Relaxed crystal structures

Ba2O(O2) (C2/m), relaxed in r2SCAN+rVV10:
{"group": "C2/m", "cell": {"a": 7.398, "b": 3.84, "c": 7.254, "beta": 117.71}, "sites": [["Ba", "4i", 0.7645, 0, 0.2401], ["O", "2a", 0, 0, 0], ["O", "4i", 0.5611, 0, 0.4446]]}

BaO3 (P-421m), relaxed in r2SCAN+rVV10:
{"group": "P-42_1m", "cell": {"a": 5.595, "c": 3.647}, "sites": [["Ba", "2a", 0, 0, 0], ["O", "2c", 0, 0.5, 0.2573], ["O", "4e", 0.1527, 0.6527, 0.4755]]}

Ba7Bi2O12 (R32), relaxed in r2SCAN+rVV10:
{"group": "R32", "cell": {"a": 10.346, "c": 12.674}, "sites": [["Ba", "3a", 0, 0, 0], ["Ba", "9d", 0.3588, 0, 0], ["Ba", "9e", 0.6608, 0, 0.5], ["Bi", "6c", 0, 0, 0.2594], ["O", "18f", 0.1787, 0.0221, 0.8459], ["O", "18f", 0.815, 0.9758, 0.6566]]}
